Relaxed surfaces of LaRh2Al3 (P6/mmm)

Miller indices refer to the conventional cell with roughly a = 5.5 Å, c = 4.1 Å. A slab's termination, or an adsorbate's site, needn't be the most stable one. Unless it was free, the lattice is the bulk crystal's, which may come from another functional.

A (10-10) slab (6 Al, 2 La and 4 Rh atoms), relaxed in RPBE with the first 6 atoms held:
12
Lattice="4.122 0 0 0 5.6018 0 0 0 23.7255" pbc="T T F"
Rh 0 2.801 7.089
Al 2.061 1.372 7.298
Al 2.061 4.23 7.298
Rh 0 0 8.073
Al 2.061 0 9.804
La 0 2.801 9.804
Rh 0 0 11.445
Al 2.061 1.379 12.251
Al 2.061 4.223 12.251
Rh 0 2.801 12.826
La 0 0 14.539
Al 2.061 2.801 14.564

A (10-10) slab with CO added as an adsorbate (12 Al, 1 C, 4 La, 1 O and 8 Rh atoms), relaxed in RPBE with the first 12 atoms held:
26
Lattice="4.122 5.6018 0 -4.122 5.6018 0 0 0 23.7255" pbc="T T F"
La 0 0 6.706
Al -2.061 2.801 6.663
Al 2.061 2.801 6.663
La 0 5.602 6.706
Rh 0 2.801 8.396
Rh 0 8.403 8.396
Al -2.061 4.201 8.996
Al 2.061 4.201 8.996
Al -2.061 7.002 8.996
Al 2.061 7.002 8.996
Rh 0 0 9.804
Rh 0 5.602 9.804
La 0.001 2.8 11.342
La 0 8.403 11.425
Al -2.061 5.603 11.461
Al 2.062 5.603 11.461
Rh 0.001 5.612 13.143
Rh 0.001 11.196 13.146
Al -2.018 4.218 13.97
Al 2.02 4.217 13.968
Al -2.103 6.991 13.972
Al 2.105 6.99 13.974
Rh 0.002 8.405 14.113
Rh 0.001 2.804 14.54
C 0.002 2.811 16.448
O 0.003 2.812 17.608

A (10-10) slab with CO added as an adsorbate (12 Al, 1 C, 4 La, 1 O and 8 Rh atoms), relaxed in RPBE with the first 12 atoms held:
26
Lattice="4.122 5.6018 0 -4.122 5.6018 0 0 0 23.7255" pbc="T T F"
Rh 0 2.801 7.089
Rh 0 8.403 7.089
Al -2.061 4.23 7.298
Al 2.061 4.23 7.298
Al -2.061 6.974 7.298
Al 2.061 6.974 7.298
Rh 0 0 8.073
Rh 0 5.602 8.073
La 0 2.801 9.804
Al -2.061 5.602 9.804
Al 2.061 5.602 9.804
La 0 8.403 9.804
Rh -0.009 5.603 11.402
Rh 4.113 5.601 11.402
Al -2.091 4.213 12.285
Al 2.093 4.231 12.27
Al -2.029 6.972 12.27
Al 2.031 6.991 12.285
Rh 0.051 2.801 12.94
Rh 0.04 8.403 13.148
La -0.011 0.193 14.621
La -0.011 5.408 14.621
Al -1.981 8.403 14.569
Al 1.869 8.403 14.842
C -0.337 2.801 15.039
O 0.769 2.801 15.862

A (10-10) slab (12 Al, 4 La and 8 Rh atoms), relaxed in RPBE with the first 12 atoms held:
24
Lattice="4.122 5.6018 0 -4.122 5.6018 0 0 0 23.7255" pbc="T T F"
La 0 0 6.706
Al -2.061 2.801 6.663
Al 2.061 2.801 6.663
La 0 5.602 6.706
Rh 0 2.801 8.396
Rh 0 8.403 8.396
Al -2.061 4.201 8.996
Al 2.061 4.201 8.996
Al -2.061 7.002 8.996
Al 2.061 7.002 8.996
Rh 0 0 9.804
Rh 0 5.602 9.804
La -0.002 2.801 11.411
La 0.002 8.403 11.413
Al -2.061 5.602 11.45
Al 2.061 5.601 11.45
Rh 0 0 13.177
Rh 0 5.602 13.177
Al -2.061 4.229 13.94
Al 2.061 4.228 13.939
Al -2.061 6.976 13.94
Al 2.061 6.975 13.941
Rh 0 2.801 14.13
Rh 0.001 8.403 14.133
